Computed properties of Sr2V3O8 (C2/m)

The starting structure is a guess, made by putting other elements into another crystal's structure, and relaxing or resizing it with learned potentials.

Method
Structure relaxed by r2SCAN in the program VASP. Also run on that structure: the hybrid HSE06 (VASP). Relaxed separately: PBEsol (VASP) and the machine-learned potential MACE-MPA-0.

Computing times, on virtual CPUs of a shared Intel Xeon server
Method | k-points | One run
r2SCAN (VASP) | 6×6×7 | not given
r2SCAN (GPAW) | 6×6×7 | 28 min on 8 CPUs
PBEsol (VASP) | 6×6×7 | not given
SCAN+rVV10 (VASP) | 6×6×7 | not given
HSE06 (VASP) | 6×6×6 | not given
MACE-MPA-0 | n/a | under 1 s on 1 CPU
PBEsol+DMFT (w2dynamics) | 8×6×6 | not given
One run is the wall time to compute the 13-atom cell from scratch, at fixed geometry with those k-points, plus any analysis of its bands, orbitals and charges, which differs between methods. HSE06 (VASP) takes its exact exchange from every second k-point along each axis. DMFT's k-points and times are for primitive cells, which can have fewer atoms, and one run covers its bands and all the iterations of its loop.

The density of states is a broadened average over interpolated bands, and can be 20% or more from the value at the Fermi level itself. The spins were started parallel, and another order may lie lower.

Structure
The crystal is monoclinic (C2/m). Its primitive cell in POSCAR format:
Sr2V3O8
1.0
5.8555 -3.143 0.0109
5.8555 3.143 0.0109
-1.7601 0 4.6145
O V Sr
8 3 2
Direct
0.0955 0.0955 0.3871
0.9045 0.9045 0.6129
0.3991 0.3991 0.5259
0.6009 0.6009 0.4741
0.8802 0.311 0.8803
0.1198 0.689 0.1197
0.689 0.1198 0.1197
0.311 0.8802 0.8803
0 0 0
0.7299 0.2701 0.5
0.2701 0.7299 0.5
0.2772 0.2772 0.837
0.7228 0.7228 0.163

Properties
Property | Method and value
Band gap (eV) | r2SCAN gives 0.59, HSE06 gives 2.64, PBEsol gives 0.00
Formation energy (eV/atom) | r2SCAN gives −2.929, PBEsol gives −2.694
Spin moment per atom (μB) | r2SCAN gives 0.23, HSE06 gives 0.23, PBEsol gives 0.23
Volume per atom (Å³) | r2SCAN gives 13.07, PBEsol gives 12.72, MACE-MPA-0 gives 13.72
Bulk modulus (GPa) | MACE-MPA-0 gives 108
Density of states within 0.4 eV of E_F (states/eV per atom) | PBEsol gives 0.48

In r2SCAN the valence edge is mainly V d; the conduction edge is mainly V d. Dynamical mean-field theory (PBEsol+DMFT in w2dynamics; U = 5.8 eV and J = 0.64 eV on V d; a static U of 8 eV on O p) describes the paramagnet at 600 K. Such results depend on U and J, and a gap is typically 0.6 eV off. The paramagnet is an insulator, whose states are 85% V d just below the gap and 84% just above. It has a gap of about 0.4 eV and unscreened d moments of up to 1.0 μB.

Stability
At 0 K, MACE-MPA-0 finds no imaginary vibration in a supercell of 26 atoms.